Relaxed crystal structures

FeSi4P4 (P1), relaxed in r2SCAN:
{"group": "P1", "cell": {"a": 4.871, "b": 5.542, "c": 6.058, "alpha": 85.33, "beta": 68.38, "gamma": 70.36}, "sites": [["Fe", "1a", 0, 0, 0], ["Si", "1a", 0.2387, 0.338, 0.4311], ["Si", "1a", 0.3461, 0.5997, 0.8852], ["Si", "1a", 0.681, 0.7771, 0.2168], ["Si", "1a", 0.8473, 0.9714, 0.6972], ["P", "1a", 0.1569, 0.0113, 0.3091], ["P", "1a", 0.3297, 0.2193, 0.7685], ["P", "1a", 0.6341, 0.3998, 0.1178], ["P", "1a", 0.7639, 0.6423, 0.5645]]}

CdZnSi2P4 (I-42m), relaxed in r2SCAN:
{"group": "I-42m", "cell": {"a": 5.316, "c": 11.318}, "sites": [["Cd", "2a", 0, 0, 0], ["Zn", "2b", 0, 0, 0.5], ["Si", "4d", 0, 0.5, 0.25], ["P", "8i", 0.2628, 0.2628, 0.1352]]}
